Relaxed point defects in MgZn7O8 (Cm)

Each is one defect in a periodic cell, named by the atoms that it adds and removes. Nearby atoms may have rearranged, and its site needn't be the most stable one. Unless it was free, the lattice is the bulk crystal's, which may come from another functional.

One Mg vacancy (Mg7O64Zn56, charge -2), relaxed in r2SCAN:
127
Lattice="-10.3986 6.4776 -0.0001 10.3986 6.4776 0.0001 0.0008 6.4776 -11.2193" pbc="T T T"
Zn 0 9.675 -11.208
Mg 5.183 9.725 -11.211
Zn -5.273 12.957 -11.198
O -3.251 12.952 -11.208
Zn 5.182 12.958 -11.203
O 7.132 12.957 -11.217
Zn 0 16.233 -11.206
Mg 5.185 16.191 -11.21
Zn -2.542 8.069 -10.304
Zn 2.549 8.074 -10.291
O -5.807 11.301 -10.266
Zn -2.595 11.311 -10.292
Zn 2.584 11.348 -10.273
O 4.56 11.333 -10.282
Zn -7.846 11.36 -10.284
O -0.62 11.367 -10.294
Zn 7.856 11.365 -10.307
O -0.623 14.542 -10.295
O -5.809 14.613 -10.269
Zn -2.599 14.596 -10.298
Zn 2.587 14.568 -10.273
O 4.562 14.583 -10.281
O -0.666 8.238 -10.196
O -0.668 17.669 -10.192
Zn 0.001 4.874 -8.442
O -3.235 8.085 -8.402
Zn 0.005 8.075 -8.447
O 2 8.105 -8.387
O -8.4 11.328 -8.382
Zn -5.193 11.343 -8.42
O -3.204 11.329 -8.403
Zn -0.025 11.308 -8.425
O 1.971 11.333 -8.402
Zn 5.192 11.349 -8.419
O 7.157 11.346 -8.407
Zn -5.192 14.571 -8.424
O -3.204 14.573 -8.408
Zn -0.029 14.598 -8.426
O 1.967 14.577 -8.404
Zn 5.201 14.564 -8.421
Zn -2.58 6.473 -7.48
Zn 2.616 6.479 -7.491
Zn -7.786 9.712 -7.469
O -5.805 9.713 -7.466
Zn -2.569 9.695 -7.493
Zn 2.613 9.717 -7.469
O 4.593 9.72 -7.467
Zn 7.822 9.733 -7.502
O -5.794 12.957 -7.456
Zn -2.578 12.951 -7.47
O -0.602 12.953 -7.47
Zn 2.589 12.956 -7.481
O 4.57 12.958 -7.46
O -0.607 6.476 -7.442
O -0.599 9.714 -7.439
O -0.605 16.191 -7.437
Mg 0.012 3.246 -5.603
Mg -5.194 6.478 -5.61
O -3.232 6.475 -5.602
Zn 0.02 6.477 -5.593
O 2.008 6.475 -5.599
O -8.423 9.721 -5.6
Zn -5.173 9.721 -5.597
O -3.193 9.719 -5.602
Mg 0.015 9.71 -5.604
O 1.978 9.708 -5.6
Zn 5.225 9.712 -5.599
O 7.204 9.712 -5.609
Mg -5.181 12.956 -5.605
O -3.221 12.953 -5.598
Zn 0.004 12.957 -5.577
O 2.001 12.953 -5.602
Zn 2.623 4.847 -4.666
Zn -2.582 4.861 -4.67
O -0.603 4.854 -4.674
Zn -7.782 8.104 -4.673
O -5.797 8.092 -4.686
Zn -2.581 8.087 -4.669
O -0.601 8.102 -4.675
Zn 2.622 8.102 -4.668
O 4.598 8.084 -4.679
Zn 7.839 8.085 -4.654
O -5.8 11.349 -4.679
O -0.589 11.309 -4.694
Zn 2.62 11.324 -4.672
O 4.604 11.341 -4.686
O -0.592 14.603 -4.693
Zn -2.554 11.347 -4.649
O -3.209 4.852 -2.805
Zn -0.006 4.87 -2.799
O 1.981 4.864 -2.805
Zn -10.395 8.073 -2.764
O -8.401 8.111 -2.822
Zn -5.2 8.109 -2.801
O -3.211 8.102 -2.805
Zn -0.002 8.088 -2.801
O 1.983 8.09 -2.805
Zn 5.203 8.108 -2.798
O 7.166 8.104 -2.804
Zn -5.192 11.333 -2.799
O -3.231 11.33 -2.801
O 2 11.322 -2.822
Zn 5.202 11.331 -2.801
Zn 0.007 11.36 -2.766
O -0.666 12.954 -2.032
Zn 2.595 3.231 -1.865
O -0.612 3.26 -1.876
O -5.796 6.48 -1.896
Zn -2.618 6.477 -1.854
O -0.628 6.48 -1.856
Zn 2.602 6.476 -1.858
O 4.571 6.481 -1.87
O -5.82 9.724 -1.857
Zn -2.584 9.727 -1.851
O -0.611 9.696 -1.876
Zn 2.595 9.724 -1.865
O 4.579 9.717 -1.855
Zn -2.587 3.226 -1.85
Zn -7.84 6.478 -1.849
Zn 7.857 6.48 -1.827
O -3.262 3.233 -0.005
O 1.995 3.263 0
O -8.201 6.477 -0.002
Mg -0.012 6.478 0
O 1.951 6.48 -0.001
O -3.264 9.722 -0.008
O 1.996 9.696 0

One Zn vacancy (Mg8O64Zn55, charge -2), relaxed in r2SCAN:
127
Lattice="-10.3986 6.4776 -0.0001 10.3986 6.4776 0.0001 0.0008 6.4776 -11.2193" pbc="T T T"
Mg -5.18 9.704 -11.214
Zn 0.01 9.718 -11.204
Mg 5.217 9.73 -11.215
Zn -5.174 12.956 -11.212
Zn 5.224 12.953 -11.203
Zn 0.012 16.195 -11.207
Zn -2.583 8.081 -10.256
O -0.593 8.09 -10.315
Zn 2.622 8.09 -10.275
Zn -7.778 11.34 -10.279
O -5.795 11.323 -10.3
Zn -2.606 11.307 -10.274
O -0.619 11.348 -10.298
Zn 2.607 11.349 -10.282
O 4.567 11.334 -10.308
Zn 7.817 11.34 -10.259
O -5.794 14.588 -10.298
Zn -2.609 14.599 -10.276
O -0.62 14.565 -10.298
Zn 2.613 14.559 -10.278
O 4.57 14.575 -10.309
O -0.592 17.82 -10.316
O -3.277 8.239 -8.514
O 7.124 11.189 -8.516
Zn -0.062 8.086 -8.407
O 1.985 8.129 -8.433
Zn 5.19 8.104 -8.404
O -8.411 11.307 -8.435
Zn -5.206 11.339 -8.408
Zn -0.025 11.326 -8.423
O 1.956 11.342 -8.423
Zn 10.34 11.347 -8.409
O -3.225 11.356 -8.409
Zn 5.248 11.383 -8.41
O -3.227 14.55 -8.41
Zn 5.244 14.536 -8.408
Zn -0.024 14.586 -8.424
O 1.958 14.574 -8.42
O -0.376 6.477 -7.474
Zn 2.519 6.479 -7.489
Zn -7.798 9.715 -7.479
O -5.832 9.716 -7.473
Zn -2.605 9.666 -7.492
O -0.614 9.736 -7.464
Zn 2.598 9.725 -7.481
O 4.565 9.726 -7.471
Zn 7.793 9.761 -7.492
O -5.859 12.958 -7.474
Zn -2.6 12.953 -7.473
O -0.618 12.956 -7.475
Zn 2.587 12.956 -7.489
O 4.537 12.958 -7.471
O -0.613 16.176 -7.464
Mg -5.171 6.477 -5.638
Zn -0.036 6.479 -5.618
O 2.014 6.476 -5.573
Mg 5.173 6.479 -5.623
O -8.444 9.715 -5.606
Zn -5.178 9.702 -5.617
O -3.199 9.73 -5.6
Mg -0.009 9.716 -5.616
O 1.954 9.722 -5.608
Zn 5.219 9.731 -5.615
O 7.198 9.698 -5.6
Mg 10.391 9.721 -5.615
O -3.254 12.957 -5.608
Zn 0.002 12.959 -5.606
O 1.979 12.955 -5.604
O -3.299 6.474 -5.421
O -0.59 4.835 -4.665
Zn 2.616 4.846 -4.674
Zn -2.581 4.893 -4.718
Zn -7.787 8.108 -4.684
O -5.826 8.091 -4.688
Zn -2.58 8.054 -4.72
O -0.59 8.123 -4.666
Zn 2.611 8.111 -4.68
O 4.595 8.098 -4.681
Zn 7.807 8.086 -4.68
O -5.8 11.336 -4.683
Zn -2.593 11.347 -4.687
O -0.61 11.334 -4.681
Zn 2.613 11.327 -4.679
O 4.573 11.342 -4.683
O -0.609 14.582 -4.679
O -3.192 4.835 -2.79
Zn -5.161 4.854 -2.832
Zn 0.004 4.869 -2.809
O 1.996 4.852 -2.795
O -8.404 8.088 -2.805
Zn -5.166 8.103 -2.834
O -3.196 8.121 -2.793
Zn 0.009 8.087 -2.813
O 1.999 8.095 -2.797
Zn 5.206 8.11 -2.811
O 7.19 8.093 -2.81
Zn -5.188 11.322 -2.815
O -3.206 11.34 -2.815
Zn 0.009 11.343 -2.814
O 1.991 11.337 -2.803
Zn 0.013 14.567 -2.813
Zn -2.572 3.231 -1.864
O -0.589 3.233 -1.87
Zn 2.619 3.23 -1.87
Zn -7.769 6.473 -1.863
O -5.792 6.478 -1.877
Zn -2.599 6.48 -1.899
O -0.607 6.48 -1.86
Zn 2.618 6.473 -1.858
O 4.596 6.476 -1.875
Zn 7.815 6.477 -1.882
O -5.801 9.711 -1.862
Zn -2.573 9.723 -1.869
O -0.589 9.72 -1.873
Zn 2.619 9.716 -1.871
O 4.598 9.723 -1.861
O -0.598 12.955 -1.866
O -3.224 3.239 -0.026
O 1.997 3.239 -0.003
Mg -10.387 6.478 0
O -8.418 6.477 -0.005
O -3.193 6.475 -0.004
Mg -0.018 6.479 -0.002
O 1.943 6.478 -0.005
O 7.202 6.473 -0.029
O -3.226 9.71 -0.031
O 1.998 9.711 -0.003
